Relaxed structures from a DFT study of interstitial H at the extrinsic stacking fault on (111) in Cu (Fm-3m)

They can include metastable forms and reference structures, such as a clean host or a free molecule. Learned potentials proposed many of the starting structures, and made any amorphous part.

A guest at one site (Cu156H), relaxed in r2SCAN:
157
Lattice="7.5852 -4.3793 0 0 8.7586 0 0 0 26.8477" pbc="T T T"
Cu 5.057 -2.92 2.057
Cu 1.264 -0.73 2.057
Cu 3.793 -0.73 2.057
Cu 6.321 -0.73 2.057
Cu 0 1.46 2.057
Cu 2.529 1.46 2.057
Cu 5.057 1.46 2.057
Cu 1.264 3.65 2.057
Cu 3.792 3.649 2.057
Cu 6.321 3.649 2.057
Cu 0 5.839 2.057
Cu 2.528 5.839 2.057
Cu 6.321 -3.649 4.12
Cu 2.529 -1.46 4.12
Cu 5.057 -1.46 4.119
Cu 1.264 0.73 4.119
Cu 3.793 0.73 4.12
Cu 6.321 0.73 4.119
Cu 0 2.92 4.12
Cu 2.529 2.92 4.12
Cu 5.057 2.92 4.119
Cu 1.264 5.109 4.119
Cu 3.793 5.109 4.119
Cu 0 7.299 4.12
Cu 3.793 -2.19 6.182
Cu 6.321 -2.189 6.181
Cu 0 0 6.182
Cu 2.529 0 6.182
Cu 5.057 0 6.182
Cu 1.264 2.19 6.182
Cu 3.793 2.19 6.181
Cu 6.321 2.19 6.182
Cu 0 4.38 6.182
Cu 2.528 4.38 6.182
Cu 5.057 4.379 6.182
Cu 1.264 6.569 6.181
Cu 5.057 -2.92 8.244
Cu 7.584 -2.918 8.241
Cu 3.794 -0.73 8.244
Cu 6.321 -0.729 8.244
Cu 2.53 1.461 8.241
Cu 5.057 1.459 8.244
Cu 3.792 3.65 8.244
Cu 6.32 3.649 8.244
Cu 1.264 3.651 8.244
Cu -0.001 5.839 8.244
Cu 2.529 5.839 8.244
Cu 1.264 8.027 8.241
Cu 2.532 -1.458 10.311
Cu 5.061 -1.462 10.311
Cu 1.264 0.73 10.298
Cu 3.793 0.726 10.311
Cu 6.321 0.73 10.314
Cu 0.003 2.922 10.311
Cu 2.525 2.922 10.311
Cu 5.052 2.917 10.311
Cu 7.582 2.921 10.311
Cu 1.264 5.114 10.311
Cu 3.793 5.109 10.314
Cu 6.321 5.106 10.311
Cu 7.559 -2.904 12.363
Cu 3.808 -0.738 12.378
Cu 6.325 -0.728 12.384
Cu 2.555 1.475 12.363
Cu 5.057 1.455 12.384
Cu 7.581 1.462 12.384
Cu 6.306 3.641 12.378
Cu 1.264 3.667 12.378
Cu 3.789 3.652 12.384
Cu 2.532 5.842 12.384
Cu 5.057 5.834 12.384
Cu 1.264 7.999 12.363
H 1.264 0.73 13.43
Cu 6.307 -2.181 14.461
Cu 2.557 -0.016 14.477
Cu 5.057 0.004 14.455
Cu 7.581 -0.001 14.455
Cu 1.264 2.223 14.477
Cu 3.807 2.198 14.461
Cu 6.324 2.187 14.455
Cu 2.532 4.378 14.455
Cu 5.056 4.383 14.455
Cu 7.557 4.363 14.477
Cu 1.264 6.553 14.461
Cu 3.789 6.566 14.455
Cu 7.583 -2.918 16.535
Cu 3.796 -0.732 16.53
Cu 6.323 -0.729 16.528
Cu 2.531 1.461 16.535
Cu 5.056 1.458 16.528
Cu 7.584 1.461 16.528
Cu 6.317 3.647 16.53
Cu 1.264 3.654 16.53
Cu 3.791 3.65 16.528
Cu 2.53 5.84 16.528
Cu 5.057 5.837 16.528
Cu 1.264 8.026 16.535
Cu 2.53 -1.46 18.593
Cu 5.058 -1.461 18.59
Cu 1.264 0.73 18.594
Cu 3.793 0.729 18.593
Cu 6.321 0.73 18.591
Cu 0.001 2.921 18.593
Cu 2.528 2.921 18.593
Cu 5.055 2.919 18.59
Cu 7.584 2.92 18.593
Cu 1.264 5.111 18.59
Cu 3.793 5.109 18.591
Cu 6.32 5.108 18.593
Cu 3.794 -2.19 20.654
Cu 6.321 -2.19 20.655
Cu 0 0 20.655
Cu 2.528 0 20.655
Cu 5.057 -0.001 20.654
Cu 1.264 2.19 20.655
Cu 3.793 2.19 20.655
Cu 6.32 2.19 20.654
Cu 0.001 4.38 20.654
Cu 2.528 4.38 20.654
Cu 5.056 4.379 20.654
Cu 1.264 6.569 20.655
Cu 5.057 -2.92 22.717
Cu 1.264 -0.73 22.718
Cu 3.793 -0.73 22.717
Cu 6.321 -0.73 22.717
Cu 0 1.46 22.718
Cu 2.528 1.46 22.718
Cu 5.057 1.46 22.717
Cu 1.264 3.65 22.717
Cu 3.793 3.65 22.717
Cu 6.321 3.649 22.717
Cu 0 5.839 22.717
Cu 2.529 5.839 22.717
Cu 6.321 -3.65 24.78
Cu 2.529 -1.46 24.78
Cu 5.057 -1.46 24.78
Cu 1.264 0.73 24.78
Cu 3.793 0.73 24.78
Cu 6.321 0.73 24.78
Cu 0 2.92 24.78
Cu 2.528 2.92 24.78
Cu 5.057 2.92 24.78
Cu 1.264 5.109 24.78
Cu 3.793 5.109 24.78
Cu 0 7.299 24.78
Cu 3.793 -2.189 26.842
Cu 6.321 -2.19 26.842
Cu 0 0 26.842
Cu 2.528 0 26.842
Cu 5.057 0 26.842
Cu 1.264 2.19 26.842
Cu 3.793 2.19 26.842
Cu 6.321 2.19 26.842
Cu 0 4.379 26.842
Cu 2.528 4.379 26.842
Cu 5.057 4.379 26.842
Cu 1.264 6.569 26.842

A guest at one site (Cu156H), relaxed in r2SCAN:
157
Lattice="7.5852 -4.3793 0 0 8.7586 0 0 0 26.8477" pbc="T T T"
Cu 3.793 -0.731 2.049
Cu 0 1.46 2.049
Cu 2.529 1.459 2.048
Cu 5.058 1.46 2.049
Cu 1.264 3.649 2.049
Cu 3.794 3.649 2.049
Cu 1.265 8.027 2.049
Cu 5.057 -2.92 2.054
Cu 6.32 -0.73 2.054
Cu 6.323 3.65 2.054
Cu 0 5.838 2.054
Cu 2.529 5.837 2.054
Cu 6.324 -3.648 4.116
Cu 5.054 -1.459 4.116
Cu 7.583 -1.459 4.111
Cu 1.265 0.729 4.106
Cu 3.793 0.729 4.106
Cu 6.319 0.732 4.116
Cu 2.529 2.919 4.106
Cu 5.06 2.92 4.111
Cu 1.264 5.105 4.116
Cu 3.794 5.105 4.116
Cu 0.004 7.299 4.116
Cu 2.529 7.295 4.111
Cu 6.316 -2.185 6.178
Cu 0.005 0.002 6.18
Cu 2.529 -0.01 6.162
Cu 5.052 0.002 6.18
Cu 7.579 0.001 6.178
Cu 1.257 2.193 6.162
Cu 3.801 2.193 6.162
Cu 6.327 2.194 6.178
Cu 2.529 4.373 6.18
Cu 5.064 4.381 6.178
Cu 1.266 6.561 6.178
Cu 3.791 6.561 6.178
Cu 5.057 -2.92 8.243
Cu 7.571 -2.916 8.238
Cu 3.797 -0.745 8.238
Cu 6.318 -0.728 8.248
Cu 2.529 1.459 8.154
Cu 5.072 1.463 8.238
Cu 1.254 3.659 8.238
Cu 3.803 3.659 8.238
Cu 6.325 3.651 8.248
Cu 0 5.838 8.243
Cu 2.529 5.834 8.248
Cu 1.261 8.014 8.238
H 2.529 1.459 9.8
Cu 5.063 -1.471 10.322
Cu 7.575 -1.455 10.324
Cu 1.191 0.687 10.347
Cu 3.866 0.687 10.347
Cu 6.334 0.73 10.322
Cu 5.067 2.925 10.324
Cu 7.58 2.908 10.322
Cu 2.529 3.004 10.347
Cu 1.258 5.119 10.322
Cu 3.8 5.119 10.322
Cu 6.309 5.109 10.322
Cu 2.529 7.286 10.324
Cu 5.057 -2.92 12.399
Cu 7.58 -2.914 12.401
Cu 3.791 -0.738 12.401
Cu 6.316 -0.727 12.396
Cu 2.529 1.459 12.41
Cu 5.063 1.465 12.401
Cu 1.257 3.651 12.401
Cu 3.801 3.651 12.401
Cu 6.327 3.652 12.396
Cu 0 5.838 12.399
Cu 2.529 5.832 12.396
Cu 1.267 8.02 12.401
Cu 6.319 -2.188 14.464
Cu 0.002 0 14.465
Cu 2.529 -0.002 14.466
Cu 5.055 0 14.465
Cu 7.583 0 14.464
Cu 1.263 2.19 14.466
Cu 3.794 2.19 14.466
Cu 6.324 2.191 14.464
Cu 2.529 4.376 14.465
Cu 5.06 4.379 14.464
Cu 1.266 6.565 14.464
Cu 3.792 6.565 14.464
Cu 5.057 -2.92 16.532
Cu 3.793 -0.731 16.531
Cu 6.32 -0.73 16.533
Cu 0 1.46 16.531
Cu 2.529 1.459 16.531
Cu 5.058 1.46 16.531
Cu 1.264 3.649 16.531
Cu 3.794 3.649 16.531
Cu 6.323 3.649 16.533
Cu 0 5.838 16.532
Cu 2.529 5.837 16.533
Cu 1.265 8.027 16.531
Cu 6.322 -3.65 18.592
Cu 5.057 -1.46 18.592
Cu 1.265 0.729 18.59
Cu 3.793 0.729 18.59
Cu 6.321 0.73 18.592
Cu 0 2.919 18.592
Cu 2.529 2.919 18.59
Cu 5.058 2.919 18.592
Cu 1.264 5.108 18.592
Cu 3.793 5.108 18.592
Cu 0.001 7.298 18.592
Cu 2.529 7.298 18.592
Cu 3.793 -2.19 20.654
Cu 6.322 -2.19 20.654
Cu 0 -0.001 20.653
Cu 2.529 -0.001 20.652
Cu 5.057 -0.001 20.653
Cu 1.265 2.189 20.652
Cu 3.793 2.189 20.652
Cu 6.321 2.189 20.654
Cu 0 4.378 20.654
Cu 2.529 4.379 20.653
Cu 5.058 4.378 20.654
Cu 1.265 6.568 20.654
Cu 5.057 -2.92 22.714
Cu 1.265 -0.731 22.714
Cu 3.793 -0.731 22.714
Cu 6.321 -0.73 22.715
Cu 0 1.46 22.714
Cu 2.529 1.459 22.714
Cu 5.057 1.46 22.714
Cu 1.264 3.648 22.714
Cu 3.793 3.648 22.714
Cu 6.322 3.649 22.715
Cu 0 5.838 22.714
Cu 2.529 5.838 22.715
Cu 6.321 -3.65 24.776
Cu 5.057 -1.461 24.776
Cu 1.265 0.729 24.775
Cu 3.793 0.729 24.775
Cu 6.321 0.729 24.776
Cu 0 2.919 24.776
Cu 2.529 2.919 24.775
Cu 5.058 2.919 24.776
Cu 1.264 5.108 24.776
Cu 3.793 5.108 24.776
Cu 0.001 7.298 24.776
Cu 2.529 7.298 24.776
Cu 6.321 -2.19 26.838
Cu 0 -0.001 26.837
Cu 2.529 -0.001 26.836
Cu 5.057 -0.001 26.837
Cu 1.265 2.189 26.836
Cu 3.793 2.189 26.836
Cu 6.322 2.19 26.838
Cu 0 4.379 26.838
Cu 2.529 4.379 26.837
Cu 5.058 4.379 26.838
Cu 1.265 6.567 26.838
Cu 3.793 6.567 26.838

A guest at one site (Cu156H), relaxed in r2SCAN:
157
Lattice="7.5852 -4.3793 0 0 8.7586 0 0 0 26.8477" pbc="T T T"
Cu 5.057 -2.919 2.056
Cu 1.264 -0.729 2.056
Cu 3.793 -0.729 2.056
Cu 6.321 -0.73 2.057
Cu 0 1.46 2.056
Cu 2.528 1.46 2.056
Cu 5.057 1.46 2.056
Cu 1.264 3.65 2.056
Cu 3.792 3.65 2.056
Cu 6.321 3.65 2.057
Cu 0 5.839 2.056
Cu 2.528 5.84 2.057
Cu 6.321 -3.649 4.117
Cu 2.528 -1.46 4.117
Cu 5.056 -1.459 4.117
Cu 1.265 0.73 4.118
Cu 3.792 0.73 4.118
Cu 6.321 0.73 4.117
Cu 0 2.92 4.117
Cu 2.528 2.919 4.118
Cu 5.057 2.92 4.117
Cu 1.264 5.109 4.117
Cu 3.793 5.109 4.117
Cu 0 7.299 4.117
Cu 3.792 -2.19 6.179
Cu 6.32 -2.189 6.179
Cu 0 0 6.179
Cu 2.528 -0.001 6.179
Cu 5.057 0 6.179
Cu 7.584 0 6.179
Cu 1.263 2.19 6.179
Cu 3.794 2.19 6.179
Cu 6.322 2.191 6.179
Cu 2.528 4.38 6.179
Cu 5.058 4.38 6.179
Cu 1.265 6.568 6.179
Cu 5.057 -2.919 8.239
Cu 7.583 -2.919 8.239
Cu 3.793 -0.731 8.239
Cu 6.322 -0.73 8.241
Cu 2.528 1.46 8.234
Cu 5.059 1.46 8.239
Cu 6.32 3.649 8.241
Cu 1.263 3.651 8.239
Cu 3.794 3.651 8.239
Cu 0 5.839 8.239
Cu 2.528 5.84 8.241
Cu 1.263 8.027 8.239
Cu 2.528 -1.456 10.311
Cu 5.063 -1.462 10.308
Cu 1.257 0.726 10.296
Cu 3.8 0.726 10.296
Cu 6.326 0.726 10.308
Cu 0.003 2.918 10.311
Cu 2.528 2.928 10.296
Cu 5.053 2.918 10.311
Cu 7.579 2.918 10.308
Cu 1.265 5.116 10.308
Cu 3.792 5.116 10.308
Cu 6.316 5.106 10.308
Cu 2.528 1.46 12.292
Cu 5.057 -2.919 12.379
Cu 7.571 -2.922 12.374
Cu 3.803 -0.74 12.374
Cu 6.324 -0.731 12.384
Cu 5.071 1.457 12.374
Cu 6.318 3.648 12.384
Cu 1.26 3.664 12.374
Cu 3.797 3.664 12.374
Cu 0 5.839 12.379
Cu 2.528 5.843 12.384
Cu 1.254 8.018 12.374
H 2.528 1.46 13.937
Cu 6.308 -2.19 14.456
Cu 2.528 -0.085 14.481
Cu 5.067 -0.006 14.458
Cu 7.579 0.011 14.456
Cu 1.19 2.233 14.481
Cu 3.867 2.233 14.481
Cu 6.334 2.189 14.456
Cu 2.528 4.391 14.458
Cu 5.063 4.391 14.456
Cu 7.575 4.374 14.458
Cu 1.258 6.559 14.456
Cu 3.799 6.559 14.456
Cu 5.057 -2.919 16.534
Cu 7.579 -2.925 16.537
Cu 3.801 -0.732 16.537
Cu 6.327 -0.733 16.532
Cu 2.528 1.46 16.546
Cu 5.063 1.454 16.537
Cu 6.315 3.646 16.532
Cu 1.267 3.658 16.537
Cu 3.79 3.658 16.537
Cu 0 5.839 16.534
Cu 2.528 5.846 16.532
Cu 1.256 8.027 16.537
Cu 2.528 -1.457 18.597
Cu 5.06 -1.46 18.596
Cu 1.263 0.73 18.599
Cu 3.794 0.73 18.599
Cu 6.323 0.728 18.596
Cu 0.002 2.919 18.597
Cu 2.528 2.921 18.599
Cu 5.055 2.919 18.597
Cu 7.582 2.919 18.596
Cu 1.265 5.112 18.596
Cu 3.792 5.112 18.596
Cu 6.319 5.107 18.596
Cu 3.793 -2.189 20.657
Cu 6.321 -2.19 20.657
Cu 0 0 20.659
Cu 2.528 0.001 20.66
Cu 5.057 0 20.659
Cu 1.265 2.19 20.66
Cu 3.792 2.19 20.66
Cu 6.321 2.19 20.657
Cu 0 4.38 20.657
Cu 2.528 4.38 20.659
Cu 5.056 4.38 20.657
Cu 1.264 6.57 20.657
Cu 5.057 -2.919 22.719
Cu 1.264 -0.73 22.72
Cu 3.793 -0.73 22.72
Cu 6.321 -0.73 22.719
Cu 0 1.46 22.72
Cu 2.528 1.46 22.721
Cu 5.057 1.46 22.72
Cu 6.321 3.65 22.719
Cu 1.264 3.65 22.72
Cu 3.793 3.65 22.72
Cu 0 5.839 22.719
Cu 2.528 5.839 22.719
Cu 6.321 -3.65 24.781
Cu 2.528 -1.46 24.781
Cu 5.057 -1.459 24.781
Cu 1.264 0.73 24.781
Cu 3.793 0.73 24.781
Cu 6.321 0.73 24.781
Cu 0 2.92 24.781
Cu 2.528 2.92 24.781
Cu 5.057 2.92 24.781
Cu 1.265 5.11 24.781
Cu 3.792 5.11 24.781
Cu 0 7.299 24.781
Cu 3.793 -2.189 26.843
Cu 6.321 -2.189 26.843
Cu 0 0 26.843
Cu 2.528 0 26.842
Cu 5.057 0 26.843
Cu 1.264 2.19 26.842
Cu 3.793 2.19 26.842
Cu 6.321 2.19 26.843
Cu 0 4.379 26.843
Cu 2.528 4.38 26.843
Cu 5.057 4.379 26.843
Cu 1.264 6.57 26.843

A guest at one site (Cu156H), relaxed in r2SCAN:
157
Lattice="7.5852 -4.3793 0 0 8.7586 0 0 0 26.8477" pbc="T T T"
Cu 5.055 -2.919 2.053
Cu 1.264 -0.73 2.05
Cu 3.793 -0.73 2.054
Cu 6.321 -0.73 2.054
Cu 0 1.459 2.05
Cu 2.53 1.46 2.053
Cu 5.057 1.459 2.054
Cu 1.264 3.649 2.054
Cu 3.793 3.649 2.054
Cu 6.321 3.649 2.05
Cu 0 5.837 2.053
Cu 2.529 5.839 2.054
Cu 6.32 -3.649 4.11
Cu 2.527 -1.459 4.115
Cu 5.056 -1.46 4.118
Cu 1.266 0.73 4.11
Cu 3.793 0.73 4.118
Cu 6.321 0.729 4.118
Cu 0 2.917 4.115
Cu 2.529 2.919 4.118
Cu 5.059 2.92 4.115
Cu 1.264 5.108 4.118
Cu 3.792 5.109 4.118
Cu 0 7.297 4.11
Cu 3.787 -2.187 6.18
Cu 6.317 -2.192 6.178
Cu 0 0 6.163
Cu 2.529 0.004 6.178
Cu 5.057 0 6.183
Cu 1.268 2.188 6.178
Cu 3.798 2.193 6.18
Cu 6.325 2.187 6.178
Cu 0 4.373 6.18
Cu 2.529 4.379 6.183
Cu 5.056 4.383 6.178
Cu 1.261 6.566 6.178
Cu 5.042 -2.911 8.242
Cu 1.29 -0.745 8.226
Cu 3.792 -0.725 8.249
Cu 6.317 -0.733 8.249
Cu 0 1.489 8.226
Cu 2.544 1.468 8.242
Cu 5.061 1.457 8.249
Cu 1.269 3.646 8.249
Cu 6.296 3.634 8.226
Cu 3.793 3.654 8.249
Cu 0 5.821 8.242
Cu 2.524 5.836 8.249
H 0 0 9.295
Cu 6.293 -3.633 10.343
Cu 2.542 -1.468 10.326
Cu 5.06 -1.458 10.321
Cu 1.293 0.746 10.343
Cu 3.793 0.726 10.321
Cu 6.317 0.731 10.321
Cu 0 2.935 10.326
Cu 2.525 2.922 10.321
Cu 5.043 2.911 10.326
Cu 1.268 5.11 10.321
Cu 3.792 5.105 10.321
Cu 0 7.266 10.343
Cu 5.054 -2.918 12.394
Cu 1.267 -0.732 12.398
Cu 3.793 -0.729 12.392
Cu 6.32 -0.731 12.392
Cu 0 1.462 12.398
Cu 2.532 1.461 12.394
Cu 5.059 1.459 12.392
Cu 1.266 3.648 12.392
Cu 6.319 3.648 12.398
Cu 3.793 3.651 12.392
Cu 0 5.835 12.394
Cu 2.527 5.838 12.392
Cu 3.791 -2.189 14.458
Cu 6.32 -2.19 14.461
Cu 0 0 14.461
Cu 2.529 0.001 14.461
Cu 5.057 0 14.459
Cu 1.266 2.189 14.461
Cu 3.794 2.19 14.458
Cu 6.322 2.188 14.461
Cu 0 4.377 14.458
Cu 2.529 4.379 14.459
Cu 5.056 4.38 14.461
Cu 1.264 6.568 14.461
Cu 5.056 -2.919 16.528
Cu 1.265 -0.73 16.527
Cu 3.793 -0.73 16.527
Cu 6.321 -0.73 16.527
Cu 0 1.46 16.527
Cu 2.529 1.46 16.528
Cu 5.057 1.459 16.527
Cu 1.264 3.649 16.527
Cu 3.793 3.649 16.527
Cu 6.321 3.649 16.527
Cu 0 5.838 16.528
Cu 2.529 5.839 16.527
Cu 6.321 -3.65 18.588
Cu 2.529 -1.46 18.588
Cu 5.057 -1.46 18.589
Cu 1.264 0.73 18.588
Cu 3.793 0.729 18.589
Cu 6.321 0.73 18.589
Cu 0 2.919 18.588
Cu 2.528 2.919 18.589
Cu 5.057 2.919 18.588
Cu 1.265 5.109 18.589
Cu 3.793 5.109 18.589
Cu 0 7.298 18.588
Cu 3.793 -2.19 20.651
Cu 6.321 -2.19 20.651
Cu 0 0 20.65
Cu 2.529 0 20.651
Cu 5.057 0 20.652
Cu 1.264 2.189 20.651
Cu 3.793 2.189 20.651
Cu 6.321 2.189 20.651
Cu 0 4.379 20.651
Cu 2.529 4.379 20.652
Cu 5.057 4.379 20.651
Cu 1.264 6.568 20.651
Cu 5.057 -2.92 22.713
Cu 1.264 -0.73 22.713
Cu 3.792 -0.73 22.713
Cu 6.321 -0.731 22.713
Cu 0 1.459 22.713
Cu 2.529 1.459 22.713
Cu 5.057 1.46 22.713
Cu 1.264 3.649 22.713
Cu 3.793 3.649 22.713
Cu 6.321 3.649 22.713
Cu 0 5.839 22.713
Cu 2.528 5.839 22.713
Cu 6.321 -3.65 24.776
Cu 2.529 -1.46 24.776
Cu 5.057 -1.46 24.775
Cu 1.265 0.73 24.776
Cu 3.793 0.73 24.775
Cu 6.321 0.729 24.775
Cu 0 2.919 24.776
Cu 2.529 2.919 24.775
Cu 5.057 2.919 24.776
Cu 1.264 5.109 24.775
Cu 3.793 5.109 24.775
Cu 0 7.298 24.776
Cu 3.792 -2.19 26.838
Cu 6.321 -2.19 26.838
Cu 0 0 26.836
Cu 2.529 0 26.838
Cu 5.057 0 26.839
Cu 1.265 2.19 26.838
Cu 3.793 2.19 26.838
Cu 6.321 2.189 26.838
Cu 0 4.378 26.838
Cu 2.529 4.379 26.839
Cu 5.056 4.379 26.838
Cu 1.264 6.568 26.838

A guest at one site (Cu156H), relaxed in r2SCAN:
157
Lattice="7.5852 -4.3793 0 0 8.7586 0 0 0 26.8477" pbc="T T T"
H 1.264 0.73 1.027
Cu 7.559 -2.904 2.085
Cu 3.807 -0.738 2.068
Cu 6.325 -0.728 2.062
Cu 2.555 1.475 2.085
Cu 5.057 1.455 2.062
Cu 7.581 1.462 2.062
Cu 6.306 3.641 2.068
Cu 1.264 3.666 2.068
Cu 3.789 3.652 2.062
Cu 2.533 5.841 2.062
Cu 5.057 5.834 2.062
Cu 1.264 7.998 2.085
Cu 2.533 -1.458 4.133
Cu 5.062 -1.463 4.131
Cu 1.264 0.73 4.148
Cu 3.793 0.725 4.133
Cu 6.321 0.73 4.129
Cu 0.004 2.922 4.133
Cu 2.525 2.922 4.133
Cu 5.051 2.916 4.131
Cu 7.581 2.921 4.133
Cu 1.264 5.115 4.131
Cu 3.793 5.109 4.129
Cu 6.32 5.105 4.133
Cu 3.794 -2.19 6.193
Cu 6.323 -2.191 6.196
Cu 2.53 -0.001 6.201
Cu 5.058 -0.001 6.193
Cu 1.264 2.191 6.201
Cu 3.791 2.189 6.196
Cu 6.32 2.189 6.193
Cu 0 4.38 6.193
Cu 2.528 4.38 6.193
Cu 5.056 4.378 6.193
Cu 7.584 4.378 6.201
Cu 1.264 6.571 6.196
Cu 5.057 -2.92 8.256
Cu 1.264 -0.73 8.26
Cu 3.794 -0.731 8.258
Cu 6.321 -0.73 8.256
Cu 0 1.46 8.26
Cu 2.528 1.46 8.26
Cu 5.057 1.46 8.256
Cu 3.793 3.649 8.256
Cu 6.32 3.648 8.258
Cu 1.264 3.651 8.258
Cu 0 5.839 8.256
Cu 2.529 5.839 8.256
Cu 6.321 -3.65 10.324
Cu 2.529 -1.46 10.324
Cu 5.057 -1.46 10.324
Cu 1.264 0.73 10.326
Cu 3.793 0.73 10.324
Cu 6.321 0.73 10.323
Cu 0 2.92 10.324
Cu 2.529 2.92 10.324
Cu 5.056 2.919 10.324
Cu 1.264 5.11 10.324
Cu 3.793 5.109 10.323
Cu 0 7.298 10.324
Cu 5.057 -2.92 12.39
Cu 1.264 -0.731 12.39
Cu 3.793 -0.73 12.389
Cu 6.321 -0.73 12.39
Cu 0 1.46 12.39
Cu 2.529 1.46 12.39
Cu 5.057 1.46 12.39
Cu 1.264 3.649 12.389
Cu 3.793 3.649 12.39
Cu 6.321 3.649 12.389
Cu 0 5.839 12.39
Cu 2.529 5.839 12.39
Cu 3.792 -2.19 14.455
Cu 6.321 -2.19 14.455
Cu 0 0 14.455
Cu 2.528 0 14.455
Cu 5.057 0 14.455
Cu 1.264 2.189 14.455
Cu 3.793 2.19 14.455
Cu 6.321 2.19 14.455
Cu 0 4.379 14.455
Cu 2.528 4.379 14.455
Cu 5.057 4.379 14.455
Cu 1.264 6.569 14.455
Cu 5.057 -2.919 16.522
Cu 1.264 -0.73 16.522
Cu 3.793 -0.73 16.522
Cu 6.321 -0.73 16.522
Cu 0 1.46 16.522
Cu 2.529 1.46 16.522
Cu 5.057 1.46 16.522
Cu 1.264 3.649 16.522
Cu 3.793 3.649 16.522
Cu 6.321 3.649 16.522
Cu 0 5.839 16.522
Cu 2.528 5.839 16.522
Cu 6.321 -3.649 18.583
Cu 2.529 -1.46 18.583
Cu 5.056 -1.46 18.583
Cu 1.264 0.73 18.581
Cu 3.793 0.73 18.583
Cu 6.321 0.73 18.583
Cu 0 2.92 18.583
Cu 2.529 2.92 18.583
Cu 5.057 2.92 18.583
Cu 1.264 5.108 18.583
Cu 3.793 5.109 18.583
Cu 0 7.298 18.583
Cu 3.793 -2.19 20.646
Cu 6.32 -2.189 20.644
Cu 0 0 20.642
Cu 2.528 0 20.642
Cu 5.057 0 20.646
Cu 1.264 2.189 20.642
Cu 3.794 2.19 20.644
Cu 6.321 2.19 20.646
Cu 0 4.379 20.646
Cu 2.529 4.379 20.646
Cu 5.057 4.379 20.646
Cu 1.264 6.567 20.644
Cu 5.056 -2.919 22.709
Cu 7.584 -2.919 22.701
Cu 3.791 -0.729 22.707
Cu 6.32 -0.73 22.709
Cu 2.53 1.46 22.701
Cu 5.058 1.46 22.709
Cu 1.264 3.647 22.707
Cu 3.794 3.65 22.709
Cu 6.323 3.65 22.707
Cu 0 5.838 22.709
Cu 2.528 5.838 22.709
Cu 1.264 8.027 22.701
Cu 6.32 -3.645 24.77
Cu 5.051 -1.457 24.771
Cu 7.581 -1.461 24.77
Cu 1.264 0.73 24.754
Cu 3.793 0.734 24.77
Cu 6.321 0.73 24.774
Cu 2.533 2.918 24.77
Cu 5.062 2.923 24.771
Cu 1.264 5.103 24.771
Cu 3.793 5.109 24.774
Cu 0.004 7.296 24.77
Cu 2.525 7.296 24.77
Cu 6.306 -2.181 26.836
Cu 2.555 -0.016 26.818
Cu 5.057 0.004 26.841
Cu 7.581 -0.002 26.841
Cu 1.264 2.22 26.818
Cu 3.807 2.198 26.836
Cu 6.325 2.187 26.841
Cu 2.533 4.377 26.841
Cu 5.057 4.384 26.841
Cu 7.559 4.364 26.818
Cu 1.264 6.552 26.836
Cu 3.789 6.566 26.841
